Relaxed surfaces of Rh13Pt3 (Amm2)

Miller indices refer to the conventional cell with roughly a = 7.7 Å, b = 7.8 Å, c = 7.8 Å. A slab's termination, or an adsorbate's site, needn't be the most stable one. Unless it was free, the lattice is the bulk crystal's, which may come from another functional.

A (111) slab (6 Pt and 26 Rh atoms), relaxed in r2SCAN with the first 16 atoms held:
32
Lattice="5.412 0 0 0.0009 9.3721 0 0 0 20.9948" pbc="T T F"
Pt 5.41 0 5.893
Pt 4.046 7.014 5.912
Rh 2.686 0.001 5.963
Rh 1.344 2.352 5.996
Rh 4.046 2.354 5.971
Rh 2.687 4.677 5.992
Rh 5.409 4.671 5.979
Rh 1.348 7.015 5.969
Rh 0.003 3.126 8.129
Rh 2.679 3.126 8.13
Rh 1.35 5.452 8.123
Rh 4.041 5.452 8.129
Rh 0.003 7.798 8.149
Rh 1.346 0.783 8.155
Pt 4.039 0.783 8.156
Rh 2.68 7.796 8.153
Rh 2.678 1.547 10.319
Rh 5.41 1.545 10.312
Rh 1.345 3.893 10.303
Pt 4.04 3.883 10.297
Pt 0 6.252 10.296
Rh 2.683 6.252 10.293
Rh 1.348 8.603 10.299
Rh 4.041 8.591 10.303
Rh 1.342 2.329 12.446
Rh 5.407 0 12.465
Rh 4.04 2.326 12.471
Rh 2.68 4.673 12.484
Rh 5.408 4.667 12.49
Rh 1.346 7.03 12.492
Rh 2.684 9.371 12.471
Pt 4.037 7.029 12.555

A (111) slab with C added as an adsorbate (1 C, 12 Pt and 52 Rh atoms), relaxed in r2SCAN with the first 32 atoms held:
65
Lattice="-5.4111 9.3721 0 -5.4128 -9.3721 0 0 0 20.9948" pbc="T T F"
Pt -6.779 -2.358 5.912
Pt -1.367 -2.358 5.912
Pt -5.414 0 5.893
Pt -0.002 0 5.893
Rh -4.069 -7.02 5.996
Rh -5.416 -4.701 5.979
Rh -2.726 -4.695 5.992
Rh -4.065 -2.357 5.969
Rh -8.138 0.001 5.963
Rh -2.726 0.001 5.963
Rh -6.778 2.354 5.971
Rh -4.068 2.352 5.996
Rh -1.366 2.354 5.971
Rh -5.415 4.671 5.979
Rh -2.725 4.677 5.992
Rh -4.064 7.015 5.969
Rh -5.41 -6.246 8.129
Rh -6.784 -3.92 8.129
Rh -4.062 -3.92 8.123
Rh -5.41 -1.574 8.149
Rh -8.145 3.126 8.13
Rh -5.409 3.126 8.129
Rh -2.733 3.126 8.13
Rh -6.783 5.452 8.129
Rh -4.062 5.452 8.123
Rh -5.409 7.798 8.149
Rh -8.145 -1.576 8.153
Rh -2.733 -1.576 8.153
Rh -9.478 0.783 8.155
Pt -6.785 0.783 8.156
Rh -4.066 0.783 8.155
Pt -1.373 0.783 8.156
Rh -5.413 -7.815 10.325
Pt -6.78 -5.489 10.313
Rh -4.068 -5.482 10.304
Rh -8.143 -3.121 10.299
Pt -5.411 -3.129 10.314
Rh -2.742 -3.126 10.307
Rh -9.478 -0.762 10.304
Rh -6.792 -0.783 10.304
Rh -4.067 -0.774 10.294
Rh -1.37 -0.782 10.305
Rh -5.422 1.549 10.307
Rh -8.153 1.556 10.332
Rh -2.733 1.551 10.313
Pt -6.796 3.884 10.312
Rh -4.07 3.898 10.304
Pt -5.418 6.252 10.302
Rh -4.076 2.333 12.447
Rh -4.07 -2.268 12.491
Rh -8.134 -0.01 12.485
Rh -5.42 0.004 12.463
Rh -2.734 0.004 12.47
Rh -0.018 -0.009 12.479
Rh -9.49 2.245 12.533
Rh -6.726 2.295 12.473
Rh -1.432 2.293 12.472
Rh -5.403 4.668 12.506
Rh -2.753 4.675 12.499
Rh -4.07 7.033 12.492
Rh -5.503 -4.658 12.582
Pt -6.801 -2.322 12.574
Pt -1.37 -2.321 12.575
Rh -8.064 4.717 12.576
C -4.077 -5.484 13.458

A (111) slab with C added as an adsorbate (1 C, 12 Pt and 52 Rh atoms), relaxed in r2SCAN with the first 32 atoms held:
65
Lattice="-5.4111 9.3721 0 -5.4128 -9.3721 0 0 0 20.9948" pbc="T T F"
Pt -6.779 -2.358 5.912
Pt -1.367 -2.358 5.912
Pt -5.414 0 5.893
Pt -0.002 0 5.893
Rh -4.069 -7.02 5.996
Rh -5.416 -4.701 5.979
Rh -2.726 -4.695 5.992
Rh -4.065 -2.357 5.969
Rh -8.138 0.001 5.963
Rh -2.726 0.001 5.963
Rh -6.778 2.354 5.971
Rh -4.068 2.352 5.996
Rh -1.366 2.354 5.971
Rh -5.415 4.671 5.979
Rh -2.725 4.677 5.992
Rh -4.064 7.015 5.969
Rh -5.41 -6.246 8.129
Rh -6.784 -3.92 8.129
Rh -4.062 -3.92 8.123
Rh -5.41 -1.574 8.149
Rh -8.145 3.126 8.13
Rh -5.409 3.126 8.129
Rh -2.733 3.126 8.13
Rh -6.783 5.452 8.129
Rh -4.062 5.452 8.123
Rh -5.409 7.798 8.149
Rh -8.145 -1.576 8.153
Rh -2.733 -1.576 8.153
Rh -9.478 0.783 8.155
Pt -6.785 0.783 8.156
Rh -4.066 0.783 8.155
Pt -1.373 0.783 8.156
Rh -5.41 -7.824 10.307
Pt -6.785 -5.483 10.301
Rh -4.059 -5.486 10.313
Rh -8.146 -3.123 10.299
Pt -5.408 -3.123 10.302
Rh -2.722 -3.128 10.302
Rh -9.473 -0.774 10.301
Rh -6.786 -0.776 10.307
Rh -4.068 -0.772 10.301
Rh -1.373 -0.784 10.297
Rh -2.736 1.55 10.314
Rh -8.146 1.552 10.331
Rh -5.418 1.554 10.324
Pt -6.785 3.881 10.313
Rh -4.074 3.886 10.314
Pt -5.416 6.241 10.31
Rh -4.012 2.297 12.449
Rh -4.134 -7.074 12.451
Rh -5.436 -4.706 12.506
Rh -9.471 -2.326 12.506
Rh -4.074 -2.323 12.506
Pt -1.376 -2.28 12.55
Rh -8.153 -0.015 12.485
Rh -5.407 -0.015 12.479
Rh -2.727 0.007 12.473
Rh -0.008 0.006 12.466
Rh -1.369 2.323 12.472
Rh -2.713 4.674 12.498
Rh -2.802 -4.654 12.57
Pt -6.787 -2.341 12.559
Rh -6.778 2.235 12.552
Rh -5.35 4.714 12.576
C -6.782 3.88 13.453

A (111) slab with C added as an adsorbate (1 C, 12 Pt and 52 Rh atoms), relaxed in r2SCAN with the first 32 atoms held:
65
Lattice="-5.4111 9.3721 0 -5.4128 -9.3721 0 0 0 20.9948" pbc="T T F"
Pt -6.787 -2.344 5.9
Pt -1.375 -2.344 5.9
Rh -4.071 -7.043 6.003
Rh -5.415 -4.705 5.963
Rh -2.733 -4.699 5.97
Rh -4.066 -2.344 5.963
Rh -8.14 -0.002 5.978
Rh -5.417 0 5.985
Rh -2.728 -0.002 5.978
Rh -0.005 0 5.985
Rh -6.784 2.325 5.979
Rh -4.07 2.329 6.003
Rh -1.372 2.325 5.979
Rh -5.414 4.667 5.963
Rh -2.733 4.673 5.97
Rh -4.065 7.029 5.963
Rh -5.412 -7.826 8.132
Pt -6.786 -5.491 8.147
Rh -4.067 -5.489 8.147
Rh -9.474 -0.768 8.142
Rh -6.784 -0.773 8.14
Rh -4.062 -0.768 8.142
Rh -1.372 -0.773 8.14
Rh -8.149 1.544 8.129
Rh -5.411 1.546 8.132
Rh -2.737 1.544 8.129
Pt -6.785 3.881 8.147
Rh -4.066 3.883 8.147
Rh -8.141 -3.123 8.156
Pt -5.41 -3.122 8.156
Rh -2.729 -3.123 8.156
Pt -5.409 6.25 8.156
Rh -5.397 -6.244 10.323
Rh -6.774 -3.91 10.311
Rh -4.056 -3.929 10.331
Rh -8.141 -1.569 10.289
Rh -5.403 -1.566 10.299
Rh -2.731 -1.582 10.296
Rh -9.467 0.778 10.31
Pt -6.785 0.789 10.314
Rh -4.068 0.772 10.302
Pt -1.364 0.779 10.301
Rh -8.142 3.12 10.321
Rh -5.419 3.131 10.326
Rh -2.728 3.11 10.318
Rh -6.782 5.453 10.326
Rh -4.063 5.451 10.316
Rh -5.412 7.807 10.299
Rh -4.144 -7.069 12.543
Rh -5.47 -4.677 12.468
Rh -2.716 -4.612 12.539
Pt -6.775 -2.363 12.544
Rh -4.066 -2.349 12.496
Rh -8.136 -0.073 12.493
Rh -2.72 -0.003 12.492
Rh -4.045 2.351 12.472
Rh -1.378 2.351 12.495
Rh -5.353 4.703 12.47
Rh -2.717 4.669 12.453
Rh -4.056 7.009 12.481
Pt -5.398 -0.021 12.579
Rh -6.699 2.304 12.57
Pt -6.765 7.024 12.558
Pt -5.416 9.352 12.58
C -8.129 3.12 13.455

A (111) slab with CH3 added as an adsorbate (1 C, 3 H, 12 Pt and 52 Rh atoms), relaxed in r2SCAN with the first 32 atoms held:
68
Lattice="-5.4111 9.3721 0 -5.4128 -9.3721 0 0 0 20.9948" pbc="T T F"
Pt -6.779 -2.358 5.912
Pt -1.367 -2.358 5.912
Pt -5.414 0 5.893
Pt -0.002 0 5.893
Rh -4.069 -7.02 5.996
Rh -5.416 -4.701 5.979
Rh -2.726 -4.695 5.992
Rh -4.065 -2.357 5.969
Rh -8.138 0.001 5.963
Rh -2.726 0.001 5.963
Rh -6.778 2.354 5.971
Rh -4.068 2.352 5.996
Rh -1.366 2.354 5.971
Rh -5.415 4.671 5.979
Rh -2.725 4.677 5.992
Rh -4.064 7.015 5.969
Rh -5.41 -6.246 8.129
Rh -6.784 -3.92 8.129
Rh -4.062 -3.92 8.123
Rh -5.41 -1.574 8.149
Rh -8.145 3.126 8.13
Rh -5.409 3.126 8.129
Rh -2.733 3.126 8.13
Rh -6.783 5.452 8.129
Rh -4.062 5.452 8.123
Rh -5.409 7.798 8.149
Rh -8.145 -1.576 8.153
Rh -2.733 -1.576 8.153
Rh -9.478 0.783 8.155
Pt -6.785 0.783 8.156
Rh -4.066 0.783 8.155
Pt -1.373 0.783 8.156
Rh -5.415 -7.825 10.311
Pt -6.773 -5.481 10.326
Rh -4.068 -5.479 10.302
Rh -8.143 -3.121 10.293
Pt -5.414 -3.12 10.304
Rh -2.731 -3.121 10.296
Rh -9.477 -0.768 10.301
Rh -6.785 -0.781 10.302
Rh -4.065 -0.782 10.328
Rh -1.375 -0.781 10.303
Rh -8.148 1.548 10.319
Rh -5.416 1.545 10.31
Rh -2.734 1.546 10.317
Pt -6.797 3.89 10.323
Rh -4.067 3.892 10.301
Pt -5.414 6.25 10.296
Rh -9.484 2.287 12.446
Rh -4.075 2.33 12.449
Rh -5.442 -4.722 12.542
Pt -6.82 -2.326 12.548
Rh -4.064 -2.319 12.535
Rh -8.139 0.003 12.474
Rh -5.422 0.01 12.469
Rh -2.728 0.01 12.478
Rh -0.009 0.005 12.467
Rh -6.778 2.322 12.48
Rh -1.379 2.318 12.48
Rh -8.126 4.664 12.535
Rh -5.41 4.662 12.495
Rh -2.744 4.671 12.488
Rh -4.068 7.03 12.492
Pt -1.345 -2.322 12.552
C -4.069 -3.961 14.105
H -4.975 -4.476 14.523
H -4.085 -2.927 14.529
H -3.194 -4.472 14.572

A (111) slab with CH3 added as an adsorbate (1 C, 3 H, 12 Pt and 52 Rh atoms), relaxed in r2SCAN with the first 32 atoms held:
68
Lattice="-5.4111 9.3721 0 -5.4128 -9.3721 0 0 0 20.9948" pbc="T T F"
Pt -6.787 -2.344 5.9
Pt -1.375 -2.344 5.9
Rh -4.071 -7.043 6.003
Rh -5.415 -4.705 5.963
Rh -2.733 -4.699 5.97
Rh -4.066 -2.344 5.963
Rh -8.14 -0.002 5.978
Rh -5.417 0 5.985
Rh -2.728 -0.002 5.978
Rh -0.005 0 5.985
Rh -6.784 2.325 5.979
Rh -4.07 2.329 6.003
Rh -1.372 2.325 5.979
Rh -5.414 4.667 5.963
Rh -2.733 4.673 5.97
Rh -4.065 7.029 5.963
Rh -5.412 -7.826 8.132
Pt -6.786 -5.491 8.147
Rh -4.067 -5.489 8.147
Rh -9.474 -0.768 8.142
Rh -6.784 -0.773 8.14
Rh -4.062 -0.768 8.142
Rh -1.372 -0.773 8.14
Rh -8.149 1.544 8.129
Rh -5.411 1.546 8.132
Rh -2.737 1.544 8.129
Pt -6.785 3.881 8.147
Rh -4.066 3.883 8.147
Rh -8.141 -3.123 8.156
Pt -5.41 -3.122 8.156
Rh -2.729 -3.123 8.156
Pt -5.409 6.25 8.156
Rh -5.41 -6.25 10.313
Rh -6.782 -3.911 10.315
Rh -4.061 -3.92 10.321
Rh -8.145 -1.575 10.292
Rh -5.408 -1.567 10.3
Rh -2.728 -1.576 10.293
Rh -9.485 0.763 10.326
Pt -6.785 0.775 10.298
Rh -4.057 0.769 10.298
Pt -1.35 0.764 10.334
Rh -8.144 3.111 10.317
Rh -5.409 3.125 10.316
Rh -2.724 3.108 10.316
Rh -6.779 5.465 10.314
Rh -4.063 5.459 10.32
Rh -5.406 7.817 10.321
Rh -4.063 -7.006 12.457
Rh -5.416 -4.702 12.471
Rh -2.722 -4.702 12.462
Pt -6.776 -2.362 12.544
Rh -4.065 -2.361 12.482
Pt -1.369 -2.366 12.536
Rh -8.13 -0.004 12.492
Rh -2.74 -0.003 12.496
Rh -6.772 2.357 12.482
Rh -4.071 2.357 12.458
Rh -1.372 2.367 12.482
Rh -5.415 4.664 12.472
Rh -2.726 4.674 12.461
Rh -4.058 7.008 12.48
Pt -5.415 -0.001 12.568
Pt -0.01 0.015 12.752
C -10.732 0.027 14.809
H -9.93 -0.636 15.132
H -5.126 -8.329 15.152
H -0.863 -0.325 15.198

A (111) slab with CH3 added as an adsorbate (1 C, 3 H, 12 Pt and 52 Rh atoms), relaxed in r2SCAN with the first 32 atoms held:
68
Lattice="-5.4111 9.3721 0 -5.4128 -9.3721 0 0 0 20.9948" pbc="T T F"
Pt -6.779 -2.358 5.912
Pt -1.367 -2.358 5.912
Pt -5.414 0 5.893
Pt -0.002 0 5.893
Rh -4.069 -7.02 5.996
Rh -5.416 -4.701 5.979
Rh -2.726 -4.695 5.992
Rh -4.065 -2.357 5.969
Rh -8.138 0.001 5.963
Rh -2.726 0.001 5.963
Rh -6.778 2.354 5.971
Rh -4.068 2.352 5.996
Rh -1.366 2.354 5.971
Rh -5.415 4.671 5.979
Rh -2.725 4.677 5.992
Rh -4.064 7.015 5.969
Rh -5.41 -6.246 8.129
Rh -6.784 -3.92 8.129
Rh -4.062 -3.92 8.123
Rh -5.41 -1.574 8.149
Rh -8.145 3.126 8.13
Rh -5.409 3.126 8.129
Rh -2.733 3.126 8.13
Rh -6.783 5.452 8.129
Rh -4.062 5.452 8.123
Rh -5.409 7.798 8.149
Rh -8.145 -1.576 8.153
Rh -2.733 -1.576 8.153
Rh -9.478 0.783 8.155
Pt -6.785 0.783 8.156
Rh -4.066 0.783 8.155
Pt -1.373 0.783 8.156
Rh -5.414 -7.826 10.312
Pt -6.787 -5.486 10.298
Rh -4.075 -5.471 10.303
Rh -8.136 -3.111 10.323
Pt -5.434 -3.106 10.334
Rh -2.741 -3.12 10.295
Rh -9.475 -0.768 10.299
Rh -6.787 -0.796 10.329
Rh -4.068 -0.768 10.3
Rh -1.374 -0.782 10.306
Rh -8.146 1.541 10.318
Rh -5.418 1.539 10.312
Rh -2.737 1.548 10.318
Pt -6.786 3.883 10.299
Rh -4.064 3.899 10.304
Pt -5.41 6.254 10.299
Rh -4.071 -7.043 12.455
Rh -5.41 -4.72 12.491
Rh -2.731 -4.701 12.485
Rh -4.051 -2.339 12.495
Rh -8.144 0.007 12.47
Rh -5.413 0.011 12.465
Rh -2.725 0.003 12.473
Rh -0.009 0.005 12.466
Rh -6.784 2.33 12.474
Rh -4.075 2.331 12.455
Rh -1.37 2.325 12.474
Rh -5.42 4.663 12.491
Rh -2.739 4.66 12.483
Rh -4.072 7.034 12.491
Pt -1.374 -2.343 12.562
Pt -6.776 -2.35 12.745
C -6.849 -2.346 14.804
H -7.788 -2.79 15.134
H -6.009 -2.929 15.181
H -6.78 -1.317 15.156

A (111) slab with O added as an adsorbate (1 O, 12 Pt and 52 Rh atoms), relaxed in r2SCAN with the first 32 atoms held:
65
Lattice="-5.4111 9.3721 0 -5.4128 -9.3721 0 0 0 20.9948" pbc="T T F"
Pt -6.779 -2.358 5.912
Pt -1.367 -2.358 5.912
Pt -5.414 0 5.893
Pt -0.002 0 5.893
Rh -4.069 -7.02 5.996
Rh -5.416 -4.701 5.979
Rh -2.726 -4.695 5.992
Rh -4.065 -2.357 5.969
Rh -8.138 0.001 5.963
Rh -2.726 0.001 5.963
Rh -6.778 2.354 5.971
Rh -4.068 2.352 5.996
Rh -1.366 2.354 5.971
Rh -5.415 4.671 5.979
Rh -2.725 4.677 5.992
Rh -4.064 7.015 5.969
Rh -5.41 -6.246 8.129
Rh -6.784 -3.92 8.129
Rh -4.062 -3.92 8.123
Rh -5.41 -1.574 8.149
Rh -8.145 3.126 8.13
Rh -5.409 3.126 8.129
Rh -2.733 3.126 8.13
Rh -6.783 5.452 8.129
Rh -4.062 5.452 8.123
Rh -5.409 7.798 8.149
Rh -8.145 -1.576 8.153
Rh -2.733 -1.576 8.153
Rh -9.478 0.783 8.155
Pt -6.785 0.783 8.156
Rh -4.066 0.783 8.155
Pt -1.373 0.783 8.156
Rh -5.417 -7.825 10.313
Pt -6.768 -5.477 10.329
Rh -4.068 -5.481 10.293
Rh -8.142 -3.122 10.295
Pt -5.409 -3.12 10.305
Rh -2.732 -3.122 10.29
Rh -9.476 -0.77 10.302
Rh -6.784 -0.78 10.303
Rh -4.066 -0.788 10.327
Rh -1.377 -0.782 10.305
Rh -8.147 1.548 10.321
Rh -5.414 1.547 10.316
Rh -2.735 1.547 10.322
Pt -6.804 3.895 10.329
Rh -4.067 3.887 10.305
Pt -5.414 6.249 10.297
Rh -8.136 0.008 12.477
Rh -5.414 -0.004 12.472
Rh -2.737 -0.005 12.48
Rh -0.015 0.01 12.468
Rh -9.485 2.26 12.451
Rh -6.788 2.333 12.482
Rh -4.073 2.33 12.451
Rh -1.367 2.334 12.483
Rh -5.421 4.663 12.497
Rh -2.731 4.672 12.491
Rh -4.07 7.024 12.496
Rh -5.444 -4.718 12.58
Pt -6.84 -2.314 12.551
Rh -4.066 -2.316 12.589
Rh -8.12 4.66 12.575
Pt -6.737 7.061 12.554
O -4.075 -3.928 13.748

A (111) slab with O added as an adsorbate (1 O, 12 Pt and 52 Rh atoms), relaxed in r2SCAN with the first 32 atoms held:
65
Lattice="-5.4111 9.3721 0 -5.4128 -9.3721 0 0 0 20.9948" pbc="T T F"
Pt -6.787 -2.344 5.9
Pt -1.375 -2.344 5.9
Rh -4.071 -7.043 6.003
Rh -5.415 -4.705 5.963
Rh -2.733 -4.699 5.97
Rh -4.066 -2.344 5.963
Rh -8.14 -0.002 5.978
Rh -5.417 0 5.985
Rh -2.728 -0.002 5.978
Rh -0.005 0 5.985
Rh -6.784 2.325 5.979
Rh -4.07 2.329 6.003
Rh -1.372 2.325 5.979
Rh -5.414 4.667 5.963
Rh -2.733 4.673 5.97
Rh -4.065 7.029 5.963
Rh -5.412 -7.826 8.132
Pt -6.786 -5.491 8.147
Rh -4.067 -5.489 8.147
Rh -9.474 -0.768 8.142
Rh -6.784 -0.773 8.14
Rh -4.062 -0.768 8.142
Rh -1.372 -0.773 8.14
Rh -8.149 1.544 8.129
Rh -5.411 1.546 8.132
Rh -2.737 1.544 8.129
Pt -6.785 3.881 8.147
Rh -4.066 3.883 8.147
Rh -8.141 -3.123 8.156
Pt -5.41 -3.122 8.156
Rh -2.729 -3.123 8.156
Pt -5.409 6.25 8.156
Rh -5.406 -6.244 10.314
Rh -6.78 -3.909 10.315
Rh -8.138 -1.576 10.294
Rh -5.41 -1.571 10.297
Rh -2.731 -1.58 10.292
Rh -9.474 0.773 10.299
Pt -6.783 0.801 10.33
Rh -4.069 0.773 10.298
Pt -1.369 0.776 10.301
Rh -8.14 3.121 10.313
Rh -5.411 3.128 10.313
Rh -2.734 3.12 10.316
Rh -6.778 5.459 10.313
Rh -5.406 7.801 10.297
Rh -4.038 -3.929 10.352
Rh -4.083 5.447 10.353
Rh -4.125 -7.053 12.458
Rh -6.774 -7.004 12.482
Rh -5.401 -4.709 12.474
Pt -6.777 -2.367 12.538
Rh -4.061 -2.366 12.488
Pt -1.366 -2.306 12.536
Rh -8.135 0.005 12.5
Rh -2.734 -0.001 12.495
Rh -4.005 2.316 12.458
Rh -2.734 4.669 12.462
Rh -4.062 7.006 12.488
Rh -2.734 -4.684 12.55
Pt -10.817 -0.005 12.569
Pt -5.412 -0.006 12.562
Rh -6.78 2.324 12.584
Rh -5.397 4.682 12.574
O -6.78 3.893 13.758

A (111) slab with O added as an adsorbate (1 O, 12 Pt and 52 Rh atoms), relaxed in r2SCAN with the first 32 atoms held:
65
Lattice="-5.4111 9.3721 0 -5.4128 -9.3721 0 0 0 20.9948" pbc="T T F"
Pt -6.779 -2.358 5.912
Pt -1.367 -2.358 5.912
Pt -5.414 0 5.893
Pt -0.002 0 5.893
Rh -4.069 -7.02 5.996
Rh -5.416 -4.701 5.979
Rh -2.726 -4.695 5.992
Rh -4.065 -2.357 5.969
Rh -8.138 0.001 5.963
Rh -2.726 0.001 5.963
Rh -6.778 2.354 5.971
Rh -4.068 2.352 5.996
Rh -1.366 2.354 5.971
Rh -5.415 4.671 5.979
Rh -2.725 4.677 5.992
Rh -4.064 7.015 5.969
Rh -5.41 -6.246 8.129
Rh -6.784 -3.92 8.129
Rh -4.062 -3.92 8.123
Rh -5.41 -1.574 8.149
Rh -8.145 3.126 8.13
Rh -5.409 3.126 8.129
Rh -2.733 3.126 8.13
Rh -6.783 5.452 8.129
Rh -4.062 5.452 8.123
Rh -5.409 7.798 8.149
Rh -8.145 -1.576 8.153
Rh -2.733 -1.576 8.153
Rh -9.478 0.783 8.155
Pt -6.785 0.783 8.156
Rh -4.066 0.783 8.155
Pt -1.373 0.783 8.156
Rh -5.407 -7.817 10.329
Pt -6.78 -5.485 10.315
Rh -4.068 -5.483 10.274
Rh -8.144 -3.121 10.295
Pt -5.416 -3.131 10.317
Rh -2.74 -3.129 10.313
Rh -9.479 -0.764 10.301
Rh -6.793 -0.782 10.307
Rh -4.067 -0.775 10.292
Rh -1.369 -0.782 10.307
Rh -8.16 1.553 10.336
Rh -5.423 1.55 10.304
Rh -2.733 1.551 10.311
Pt -6.796 3.889 10.316
Rh -4.069 3.899 10.307
Pt -5.416 6.253 10.298
Rh -4.074 2.332 12.443
Rh -4.071 -2.282 12.488
Rh -8.147 0.001 12.48
Rh -5.418 0.003 12.461
Rh -2.733 0.002 12.469
Rh -0.006 0.002 12.474
Rh -9.487 2.301 12.535
Rh -6.737 2.298 12.469
Rh -1.421 2.298 12.47
Rh -5.423 4.672 12.499
Rh -2.729 4.679 12.493
Rh -4.069 7.031 12.492
Rh -5.454 -4.689 12.588
Pt -6.795 -2.34 12.564
Pt -1.377 -2.342 12.562
Rh -8.108 4.681 12.592
O -4.079 -5.494 13.734

A (111) slab with CO added as an adsorbate (1 C, 1 O, 12 Pt and 52 Rh atoms), relaxed in r2SCAN with the first 32 atoms held:
66
Lattice="-5.4111 9.3721 0 -5.4128 -9.3721 0 0 0 20.9948" pbc="T T F"
Pt -6.779 -2.358 5.912
Pt -1.367 -2.358 5.912
Pt -5.414 0 5.893
Pt -0.002 0 5.893
Rh -4.069 -7.02 5.996
Rh -5.416 -4.701 5.979
Rh -2.726 -4.695 5.992
Rh -4.065 -2.357 5.969
Rh -8.138 0.001 5.963
Rh -2.726 0.001 5.963
Rh -6.778 2.354 5.971
Rh -4.068 2.352 5.996
Rh -1.366 2.354 5.971
Rh -5.415 4.671 5.979
Rh -2.725 4.677 5.992
Rh -4.064 7.015 5.969
Rh -5.41 -6.246 8.129
Rh -6.784 -3.92 8.129
Rh -4.062 -3.92 8.123
Rh -5.41 -1.574 8.149
Rh -8.145 3.126 8.13
Rh -5.409 3.126 8.129
Rh -2.733 3.126 8.13
Rh -6.783 5.452 8.129
Rh -4.062 5.452 8.123
Rh -5.409 7.798 8.149
Rh -8.145 -1.576 8.153
Rh -2.733 -1.576 8.153
Rh -9.478 0.783 8.155
Pt -6.785 0.783 8.156
Rh -4.066 0.783 8.155
Pt -1.373 0.783 8.156
Rh -5.414 -7.82 10.316
Pt -6.781 -5.489 10.305
Rh -4.069 -5.48 10.322
Rh -8.143 -3.123 10.296
Pt -5.413 -3.129 10.307
Rh -2.738 -3.124 10.297
Rh -9.478 -0.764 10.302
Rh -6.789 -0.782 10.304
Rh -4.067 -0.775 10.3
Rh -1.373 -0.781 10.305
Rh -5.421 1.548 10.312
Rh -2.733 1.549 10.318
Rh -8.151 1.553 10.323
Pt -6.794 3.884 10.304
Rh -4.069 3.893 10.305
Pt -5.416 6.251 10.299
Rh -4.075 2.331 12.448
Rh -4.068 -2.299 12.489
Rh -8.144 0.001 12.475
Rh -5.42 0.002 12.464
Rh -2.732 0.001 12.472
Rh -0.007 0.002 12.47
Rh -9.49 2.296 12.528
Rh -6.748 2.306 12.471
Rh -1.409 2.304 12.471
Rh -5.419 4.668 12.495
Rh -2.734 4.677 12.489
Rh -4.068 7.031 12.491
Rh -5.449 -4.7 12.577
Pt -6.794 -2.34 12.559
Pt -1.377 -2.34 12.559
Rh -8.113 4.679 12.573
C -4.08 -5.439 13.893
O -4.062 -5.522 15.071

A (111) slab with CO added as an adsorbate (1 C, 1 O, 12 Pt and 52 Rh atoms), relaxed in r2SCAN with the first 32 atoms held:
66
Lattice="-5.4111 9.3721 0 -5.4128 -9.3721 0 0 0 20.9948" pbc="T T F"
Pt -6.779 -2.358 5.912
Pt -1.367 -2.358 5.912
Pt -5.414 0 5.893
Pt -0.002 0 5.893
Rh -4.069 -7.02 5.996
Rh -5.416 -4.701 5.979
Rh -2.726 -4.695 5.992
Rh -4.065 -2.357 5.969
Rh -8.138 0.001 5.963
Rh -2.726 0.001 5.963
Rh -6.778 2.354 5.971
Rh -4.068 2.352 5.996
Rh -1.366 2.354 5.971
Rh -5.415 4.671 5.979
Rh -2.725 4.677 5.992
Rh -4.064 7.015 5.969
Rh -5.41 -6.246 8.129
Rh -6.784 -3.92 8.129
Rh -4.062 -3.92 8.123
Rh -5.41 -1.574 8.149
Rh -8.145 3.126 8.13
Rh -5.409 3.126 8.129
Rh -2.733 3.126 8.13
Rh -6.783 5.452 8.129
Rh -4.062 5.452 8.123
Rh -5.409 7.798 8.149
Rh -8.145 -1.576 8.153
Rh -2.733 -1.576 8.153
Rh -9.478 0.783 8.155
Pt -6.785 0.783 8.156
Rh -4.066 0.783 8.155
Pt -1.373 0.783 8.156
Rh -5.418 -7.821 10.314
Pt -6.786 -5.49 10.322
Rh -4.073 -5.485 10.304
Rh -8.138 -3.127 10.295
Pt -5.416 -3.13 10.304
Rh -2.735 -3.123 10.296
Rh -9.479 -0.769 10.302
Rh -6.785 -0.785 10.301
Rh -4.064 -0.771 10.302
Rh -1.374 -0.777 10.305
Rh -8.149 1.549 10.318
Rh -5.41 1.547 10.312
Rh -2.735 1.552 10.321
Pt -6.785 3.886 10.301
Rh -4.061 3.888 10.304
Pt -5.41 6.25 10.299
Rh -9.449 2.309 12.448
Rh -4.111 2.311 12.449
Rh -2.735 -4.694 12.488
Pt -6.79 -2.303 12.548
Rh -4.064 -2.343 12.497
Rh -8.142 0.005 12.472
Rh -5.419 0.005 12.465
Rh -2.727 0 12.476
Rh -0.011 0.001 12.47
Rh -6.783 2.327 12.472
Rh -1.367 2.294 12.548
Rh -5.418 4.669 12.495
Rh -4.068 7.031 12.495
Rh -5.398 -4.689 12.571
Pt -1.377 -2.342 12.554
Rh -2.761 4.692 12.566
C -6.782 -5.49 13.878
O -6.799 -5.49 15.06
